Relaxed structures from a DFT study of SiMe3(OMe) adsorbed on bare NiSi(010), in the setting Pnma, whose b is the shortest axis

They can include metastable forms and reference structures, such as a clean host or a free molecule. Learned potentials proposed many of the starting structures, and made any amorphous part.

A slab (C4H12Ni40OSi41), relaxed in r2SCAN+rVV10 with the first 32 atoms held:
98
Lattice="10.1792 0 0 0 11.0949 0 0 0 28" pbc="T T F"
Si 4.181 0.468 5
Si 9.271 0.468 5
Si 1.636 2.305 5
Si 6.726 2.305 5
Ni 5.048 3.819 5
Ni 10.138 3.819 5
Ni 2.503 4.502 5
Ni 7.593 4.502 5
Si 4.181 6.016 5
Si 9.271 6.016 5
Si 1.636 7.853 5
Si 6.726 7.853 5
Ni 5.048 9.367 5
Ni 10.138 9.367 5
Ni 2.503 10.049 5
Ni 7.593 10.049 5
Ni 2.586 1.046 6.674
Ni 7.676 1.046 6.674
Ni 0.041 1.728 6.674
Ni 5.131 1.728 6.674
Si 3.453 3.242 6.674
Si 8.543 3.242 6.674
Si 0.908 5.079 6.674
Si 5.998 5.079 6.674
Ni 2.586 6.593 6.674
Ni 7.676 6.593 6.674
Ni 0.041 7.276 6.674
Ni 5.131 7.276 6.674
Si 3.453 8.79 6.674
Si 8.543 8.79 6.674
Si 0.908 10.627 6.674
Si 5.998 10.627 6.674
Si 4.176 5.844 8.192
Si 9.271 5.849 8.196
Si 1.632 8.016 8.194
Si 6.724 8.025 8.198
Ni 2.468 4.398 8.348
Ni 7.559 4.408 8.347
Ni 10.104 9.467 8.348
Si 4.158 0.58 8.426
Si 9.257 0.573 8.424
Si 1.628 2.193 8.441
Si 6.711 2.213 8.414
Ni 5.024 3.72 8.383
Ni 10.121 3.722 8.371
Ni 5.016 9.485 8.393
Ni 2.483 10.149 8.389
Ni 7.573 10.149 8.373
Ni 2.579 6.601 9.627
Ni 7.675 6.613 9.63
Ni 5.129 7.25 9.616
Ni 0.041 7.252 9.629
Si 0.881 5.147 9.919
Si 5.977 5.162 9.914
Si 3.417 8.688 9.902
Si 8.524 8.708 9.903
Ni 7.628 1.113 10.227
Ni 5.078 1.687 10.245
Ni 10.175 1.684 10.245
Si 3.47 3.332 10.176
Si 8.584 3.34 10.17
Si 0.93 10.564 10.169
Si 6.014 10.583 10.199
Ni 2.545 1.11 10.308
Ni 2.461 4.965 11.542
Ni 7.556 4.977 11.537
Ni 4.997 8.922 11.486
Ni 10.104 8.926 11.509
Si 9.207 0.017 11.618
Si 1.575 2.787 11.646
Si 6.671 2.818 11.592
Ni 4.959 4.215 11.606
Ni 10.056 4.208 11.626
Si 4.268 6.438 11.596
Si 9.365 6.433 11.6
Si 1.714 7.432 11.595
Si 6.802 7.453 11.588
Ni 2.421 9.662 11.593
Ni 7.52 9.672 11.589
Si 4.114 0.022 11.689
H 6.519 0.562 13.067
O 4.487 0.506 13.483
H 1.216 0.747 13.533
C 5.876 0.37 13.923
H 1.728 10.2 13.952
C 1.695 0.144 14.306
H 3.128 3.155 14.294
H 6.034 10.452 14.293
H 6.069 1.114 14.695
Si 3.362 0.759 14.805
H 1.048 0.161 15.19
C 3.44 2.571 15.165
H 4.446 2.894 15.443
H 4.093 9.762 15.901
H 2.769 2.823 15.992
C 3.988 10.805 16.208
H 4.936 0.044 16.629
H 3.245 10.834 17.01

A slab (C4H12Ni40OSi41), relaxed in r2SCAN+rVV10 with the first 32 atoms held:
98
Lattice="10.1792 0 0 0 11.0949 0 0 0 28" pbc="T T F"
Si 4.181 0.468 5
Si 9.271 0.468 5
Si 1.636 2.305 5
Si 6.726 2.305 5
Ni 5.048 3.819 5
Ni 10.138 3.819 5
Ni 2.503 4.502 5
Ni 7.593 4.502 5
Si 4.181 6.016 5
Si 9.271 6.016 5
Si 1.636 7.853 5
Si 6.726 7.853 5
Ni 5.048 9.367 5
Ni 10.138 9.367 5
Ni 2.503 10.049 5
Ni 7.593 10.049 5
Ni 2.586 1.046 6.674
Ni 7.676 1.046 6.674
Ni 0.041 1.728 6.674
Ni 5.131 1.728 6.674
Si 3.453 3.242 6.674
Si 8.543 3.242 6.674
Si 0.908 5.079 6.674
Si 5.998 5.079 6.674
Ni 2.586 6.593 6.674
Ni 7.676 6.593 6.674
Ni 0.041 7.276 6.674
Ni 5.131 7.276 6.674
Si 3.453 8.79 6.674
Si 8.543 8.79 6.674
Si 0.908 10.627 6.674
Si 5.998 10.627 6.674
Si 9.261 5.914 8.232
Ni 10.136 3.788 8.33
Ni 7.568 4.458 8.334
Si 4.173 5.944 8.271
Si 6.719 7.94 8.251
Si 1.651 7.958 8.265
Ni 7.603 10.113 8.307
Si 4.155 0.501 8.411
Si 9.293 0.522 8.395
Si 1.618 2.232 8.394
Si 6.697 2.28 8.351
Ni 5.018 3.769 8.365
Ni 2.491 4.442 8.362
Ni 5.025 9.406 8.369
Ni 10.112 9.431 8.358
Ni 2.458 10.094 8.431
Ni 0.035 7.261 9.72
Ni 2.597 6.614 9.83
Ni 7.69 6.622 9.784
Ni 5.136 7.271 9.843
Si 5.996 5.128 9.927
Si 0.887 5.15 9.947
Si 8.494 8.758 9.914
Ni 7.691 1.154 9.992
Si 3.468 8.756 10.026
Si 6.187 10.575 10.029
Ni 0.045 1.758 10.068
Si 3.44 3.205 10.1
Si 8.577 3.306 10.096
Ni 2.484 1.027 10.208
Ni 5.107 1.667 10.15
Si 0.592 10.616 10.301
Si 4.103 0.06 11.53
Ni 5.013 3.937 11.502
Ni 2.48 4.707 11.516
Ni 5.268 9.162 11.499
Ni 2.297 9.86 11.51
Si 1.543 2.619 11.607
Si 6.777 2.569 11.585
Ni 10.063 4.093 11.58
Ni 7.548 4.825 11.553
Si 9.368 6.308 11.641
Si 1.672 7.653 11.62
Si 4.273 6.083 11.66
Ni 9.902 8.814 11.657
Si 6.564 7.141 11.765
Si 7.602 9.526 12.033
Ni 6.292 0.376 12.13
H 9.171 1.367 13.313
H 4.479 1.952 14.132
O 6.198 0.782 14.181
H 9.269 10.95 14.213
C 9.095 0.929 14.311
H 4.239 0.215 14.473
H 7.417 3.701 14.488
C 4.877 1.08 14.661
H 9.904 1.35 14.918
Si 7.493 1.315 15.153
C 7.304 3.147 15.424
H 4.891 1.287 15.734
H 6.337 3.416 15.855
H 8.079 3.501 16.111
H 7.381 10.398 16.58
C 7.375 0.38 16.762
H 6.482 0.622 17.341
H 8.241 0.615 17.387

A slab (C4H12Ni40OSi41), relaxed in r2SCAN+rVV10 with the first 32 atoms held:
98
Lattice="10.1792 0 0 0 11.0949 0 0 0 28" pbc="T T F"
Si 4.181 0.468 5
Si 9.271 0.468 5
Si 1.636 2.305 5
Si 6.726 2.305 5
Ni 5.048 3.819 5
Ni 10.138 3.819 5
Ni 2.503 4.502 5
Ni 7.593 4.502 5
Si 4.181 6.016 5
Si 9.271 6.016 5
Si 1.636 7.853 5
Si 6.726 7.853 5
Ni 5.048 9.367 5
Ni 10.138 9.367 5
Ni 2.503 10.049 5
Ni 7.593 10.049 5
Ni 2.586 1.046 6.674
Ni 7.676 1.046 6.674
Ni 0.041 1.728 6.674
Ni 5.131 1.728 6.674
Si 3.453 3.242 6.674
Si 8.543 3.242 6.674
Si 0.908 5.079 6.674
Si 5.998 5.079 6.674
Ni 2.586 6.593 6.674
Ni 7.676 6.593 6.674
Ni 0.041 7.276 6.674
Ni 5.131 7.276 6.674
Si 3.453 8.79 6.674
Si 8.543 8.79 6.674
Si 0.908 10.627 6.674
Si 5.998 10.627 6.674
Si 4.173 5.844 8.19
Si 9.274 5.848 8.197
Si 1.632 8.013 8.196
Si 6.724 8.028 8.196
Ni 2.465 4.399 8.341
Ni 10.105 9.464 8.348
Si 4.156 0.581 8.427
Si 9.262 0.573 8.425
Si 1.628 2.191 8.441
Si 6.709 2.215 8.409
Ni 5.021 3.719 8.395
Ni 10.124 3.721 8.362
Ni 7.562 4.407 8.357
Ni 5.015 9.487 8.393
Ni 2.482 10.147 8.389
Ni 7.574 10.152 8.373
Ni 2.577 6.598 9.629
Ni 7.677 6.616 9.627
Ni 0.042 7.246 9.633
Ni 5.127 7.256 9.608
Si 0.885 5.135 9.925
Si 5.973 5.177 9.91
Si 3.414 8.689 9.905
Si 8.526 8.709 9.902
Ni 7.632 1.112 10.214
Ni 0.007 1.68 10.25
Si 3.437 3.328 10.175
Si 8.623 3.345 10.173
Si 0.927 10.563 10.167
Si 6.017 10.583 10.2
Ni 2.54 1.11 10.31
Ni 5.066 1.687 10.254
Si 6.667 2.834 11.515
Ni 7.564 4.975 11.52
Ni 5 8.923 11.485
Ni 10.102 8.927 11.507
Si 9.206 0.024 11.623
Ni 4.947 4.209 11.585
Ni 10.073 4.209 11.647
Ni 2.457 4.964 11.557
Si 4.264 6.437 11.585
Si 9.372 6.431 11.607
Si 1.712 7.432 11.592
Si 6.808 7.459 11.588
Ni 2.421 9.667 11.597
Ni 7.522 9.677 11.591
Si 4.117 0.026 11.688
Si 1.588 2.769 11.711
H 6.485 0.472 13.103
O 4.446 0.455 13.509
H 1.423 10.21 13.581
C 5.823 0.711 13.934
H 1.36 0.86 13.876
H 5.909 1.76 14.211
C 1.672 10.999 14.305
H 3.932 8.629 14.415
H 6.065 0.06 14.774
Si 3.437 10.994 14.835
H 1.058 10.805 15.192
C 4.021 9.293 15.28
H 5.055 9.256 15.627
H 3.499 2.168 15.791
H 3.389 8.891 16.077
C 3.711 1.164 16.167
H 4.719 1.158 16.582
H 3.017 0.969 16.989

A slab (C4H12Ni40OSi41), relaxed in r2SCAN+rVV10 with the first 32 atoms held:
98
Lattice="10.1792 0 0 0 11.0949 0 0 0 28" pbc="T T F"
Si 4.181 0.468 5
Si 9.271 0.468 5
Si 1.636 2.305 5
Si 6.726 2.305 5
Ni 5.048 3.819 5
Ni 10.138 3.819 5
Ni 2.503 4.502 5
Ni 7.593 4.502 5
Si 4.181 6.016 5
Si 9.271 6.016 5
Si 1.636 7.853 5
Si 6.726 7.853 5
Ni 5.048 9.367 5
Ni 10.138 9.367 5
Ni 2.503 10.049 5
Ni 7.593 10.049 5
Ni 2.586 1.046 6.674
Ni 7.676 1.046 6.674
Ni 0.041 1.728 6.674
Ni 5.131 1.728 6.674
Si 3.453 3.242 6.674
Si 8.543 3.242 6.674
Si 0.908 5.079 6.674
Si 5.998 5.079 6.674
Ni 2.586 6.593 6.674
Ni 7.676 6.593 6.674
Ni 0.041 7.276 6.674
Ni 5.131 7.276 6.674
Si 3.453 8.79 6.674
Si 8.543 8.79 6.674
Si 0.908 10.627 6.674
Si 5.998 10.627 6.674
Si 4.184 5.848 8.197
Si 9.263 5.844 8.19
Si 1.635 8.028 8.196
Si 6.721 8.013 8.196
Ni 7.555 4.399 8.342
Ni 5.015 9.464 8.347
Si 4.172 0.573 8.425
Si 9.246 0.581 8.427
Si 1.619 2.214 8.409
Si 6.717 2.191 8.441
Ni 5.034 3.721 8.363
Ni 10.11 3.719 8.395
Ni 2.472 4.407 8.357
Ni 10.104 9.487 8.393
Ni 7.572 10.147 8.389
Ni 2.484 10.152 8.373
Ni 2.588 6.616 9.627
Ni 7.667 6.598 9.629
Ni 5.131 7.246 9.633
Ni 0.038 7.255 9.609
Si 5.974 5.136 9.924
Si 0.884 5.175 9.91
Si 3.436 8.709 9.902
Si 8.504 8.689 9.905
Ni 2.542 1.112 10.215
Ni 5.095 1.68 10.25
Si 3.531 3.344 10.172
Si 8.528 3.327 10.175
Si 0.927 10.583 10.201
Si 6.016 10.563 10.167
Ni 7.629 1.109 10.31
Ni 10.156 1.687 10.255
Si 1.578 2.833 11.52
Ni 2.474 4.975 11.521
Ni 5.012 8.927 11.507
Ni 10.089 8.923 11.485
Si 4.115 0.024 11.623
Ni 4.982 4.208 11.646
Ni 10.037 4.209 11.586
Ni 7.546 4.964 11.556
Si 4.282 6.43 11.607
Si 9.354 6.436 11.585
Si 6.801 7.432 11.591
Si 1.718 7.458 11.588
Ni 2.432 9.677 11.592
Ni 7.51 9.667 11.595
Si 9.205 0.026 11.688
Si 6.676 2.769 11.709
H 1.391 0.471 13.105
O 9.531 0.452 13.511
H 6.496 10.225 13.582
C 0.729 0.702 13.939
H 6.447 0.874 13.882
H 0.816 1.749 14.225
C 6.752 11.009 14.307
H 8.98 8.618 14.405
H 0.971 0.043 14.773
Si 8.518 10.989 14.833
H 6.138 10.818 15.195
C 9.089 9.281 15.269
H 10.127 9.232 15.601
H 8.602 2.156 15.807
H 8.463 8.886 16.074
C 8.802 1.147 16.176
H 9.809 1.126 16.594
H 8.103 0.953 16.994

A slab (C4H12Ni40OSi41), relaxed in rev-vdW-DF2 with the first 32 atoms held:
98
Lattice="10.2708 0 0 0 11.1947 0 0 0 28.252" pbc="T T F"
Si 4.219 0.472 5.045
Si 9.354 0.472 5.045
Si 1.651 2.326 5.045
Si 6.787 2.326 5.045
Ni 5.093 3.853 5.045
Ni 10.229 3.853 5.045
Ni 2.526 4.543 5.045
Ni 7.661 4.543 5.045
Si 4.219 6.07 5.045
Si 9.354 6.07 5.045
Si 1.651 7.924 5.045
Si 6.787 7.924 5.045
Ni 5.093 9.451 5.045
Ni 10.229 9.451 5.045
Ni 2.526 10.139 5.045
Ni 7.661 10.139 5.045
Ni 2.609 1.055 6.734
Ni 7.745 1.055 6.734
Ni 0.041 1.744 6.734
Ni 5.177 1.744 6.734
Si 3.484 3.271 6.734
Si 8.62 3.271 6.734
Si 0.916 5.125 6.734
Si 6.052 5.125 6.734
Ni 2.609 6.652 6.734
Ni 7.745 6.652 6.734
Ni 0.041 7.341 6.734
Ni 5.177 7.341 6.734
Si 3.484 8.869 6.734
Si 8.62 8.869 6.734
Si 0.916 10.723 6.734
Si 6.052 10.723 6.734
Si 4.204 5.91 8.273
Si 9.343 5.916 8.277
Si 1.636 8.074 8.276
Si 6.773 8.083 8.28
Ni 10.208 3.762 8.44
Ni 2.49 4.438 8.42
Ni 7.627 4.448 8.419
Ni 10.194 9.551 8.417
Ni 7.638 10.233 8.44
Si 4.18 0.585 8.498
Si 9.324 0.578 8.494
Si 1.627 2.213 8.51
Si 6.755 2.231 8.486
Ni 5.066 3.76 8.452
Ni 5.061 9.569 8.462
Ni 2.501 10.233 8.46
Ni 2.6 6.664 9.732
Ni 7.742 6.679 9.738
Ni 0.038 7.31 9.737
Ni 5.175 7.308 9.725
Si 0.899 5.186 9.999
Si 6.042 5.2 9.995
Si 3.46 8.771 9.98
Si 8.613 8.795 9.984
Si 0.934 10.658 10.249
Ni 7.695 1.119 10.305
Ni 5.12 1.7 10.329
Ni 10.264 1.699 10.321
Si 3.506 3.361 10.258
Si 8.661 3.367 10.25
Si 6.074 10.674 10.28
Ni 2.563 1.117 10.383
Ni 2.484 4.988 11.645
Ni 7.625 4.996 11.641
Ni 5.043 9.02 11.593
Ni 10.195 9.028 11.616
Si 9.29 0.046 11.735
Si 1.585 2.789 11.746
Si 6.732 2.814 11.698
Ni 5.013 4.233 11.699
Ni 10.151 4.226 11.716
Si 4.315 6.462 11.719
Si 9.456 6.458 11.722
Si 1.736 7.528 11.717
Si 6.875 7.552 11.713
Ni 2.445 9.76 11.676
Ni 7.598 9.776 11.681
Si 4.14 0.035 11.782
H 6.549 0.558 13.181
O 4.511 0.528 13.621
H 1.221 0.833 13.669
C 5.906 0.395 14.055
H 1.706 10.366 14.096
C 1.691 0.218 14.45
H 3.174 3.218 14.403
H 6.067 10.58 14.455
H 6.119 1.165 14.809
Si 3.378 0.81 14.947
H 1.042 0.255 15.342
C 3.476 2.637 15.29
H 4.491 2.954 15.572
H 2.797 2.906 16.115
H 4.082 9.901 16.07
C 3.992 10.957 16.369
H 4.954 0.09 16.785
H 3.247 11.007 17.179

A slab (C4H12Ni40OSi41), relaxed in vdW-DF2 with the first 32 atoms held:
98
Lattice="10.5823 0 0 0 11.5342 0 0 0 29.1088" pbc="T T F"
Si 4.347 0.486 5.198
Si 9.638 0.486 5.198
Si 1.701 2.396 5.198
Si 6.992 2.396 5.198
Ni 5.248 3.97 5.198
Ni 10.54 3.97 5.198
Ni 2.602 4.68 5.198
Ni 7.894 4.68 5.198
Si 4.347 6.254 5.198
Si 9.638 6.254 5.198
Si 1.701 8.164 5.198
Si 6.992 8.164 5.198
Ni 5.248 9.738 5.198
Ni 10.54 9.738 5.198
Ni 2.602 10.447 5.198
Ni 7.894 10.447 5.198
Ni 2.688 1.087 6.938
Ni 7.98 1.087 6.938
Ni 0.043 1.796 6.938
Ni 5.334 1.796 6.938
Si 3.59 3.37 6.938
Si 8.881 3.37 6.938
Si 0.944 5.28 6.938
Si 6.236 5.28 6.938
Ni 2.688 6.854 6.938
Ni 7.98 6.854 6.938
Ni 0.043 7.564 6.938
Ni 5.334 7.564 6.938
Si 3.59 9.138 6.938
Si 8.881 9.138 6.938
Si 0.944 11.048 6.938
Si 6.236 11.048 6.938
Si 9.602 0.471 8.649
Si 4.309 6.227 8.641
Si 9.602 6.228 8.641
Si 1.663 8.188 8.642
Si 6.958 8.192 8.641
Si 4.308 0.475 8.658
Si 1.663 2.413 8.65
Si 6.953 2.413 8.65
Ni 5.251 3.996 8.666
Ni 10.541 3.997 8.663
Ni 2.605 4.645 8.666
Ni 7.896 4.649 8.662
Ni 5.252 9.774 8.673
Ni 10.541 9.771 8.66
Ni 2.606 10.422 8.67
Ni 7.898 10.423 8.659
Ni 2.645 1.143 10.4
Ni 7.95 1.145 10.389
Ni 0.003 1.745 10.391
Ni 5.299 1.741 10.414
Si 3.615 3.334 10.407
Si 8.903 3.339 10.403
Si 0.957 5.325 10.391
Si 6.26 5.33 10.389
Ni 2.651 6.898 10.363
Ni 7.949 6.908 10.361
Ni 0.009 7.513 10.364
Ni 5.302 7.511 10.36
Si 3.597 9.075 10.384
Si 8.906 9.095 10.39
Si 0.953 11.088 10.401
Si 6.279 11.085 10.402
Ni 5.228 4.017 11.925
Ni 10.505 4.019 11.935
Ni 2.58 4.677 11.922
Ni 7.876 4.682 11.928
Ni 5.23 9.729 11.892
Ni 10.516 9.752 11.932
Ni 2.566 10.397 11.913
Ni 7.879 10.405 11.934
Si 4.319 0.314 12.027
Si 1.666 2.549 12.049
Si 9.619 0.36 12.084
Si 6.983 2.548 12.055
Si 4.335 6.157 12.068
Si 9.626 6.166 12.077
Si 1.68 8.255 12.081
Si 6.988 8.258 12.072
H 6.774 11.261 14.54
H 1.916 0.951 14.642
H 3.833 3.453 14.786
O 4.936 0.488 15.082
H 6.84 1.389 15.169
C 6.366 0.408 15.29
C 2.17 0.731 15.683
C 4.085 3.191 15.818
H 2.082 11.185 15.825
H 5.109 3.528 16.004
Si 3.899 1.334 16.115
H 6.597 0.014 16.284
H 1.42 1.219 16.314
H 3.425 3.765 16.476
C 4.316 0.927 17.914
H 4.286 11.383 18.096
H 5.307 1.289 18.201
H 3.592 1.397 18.586
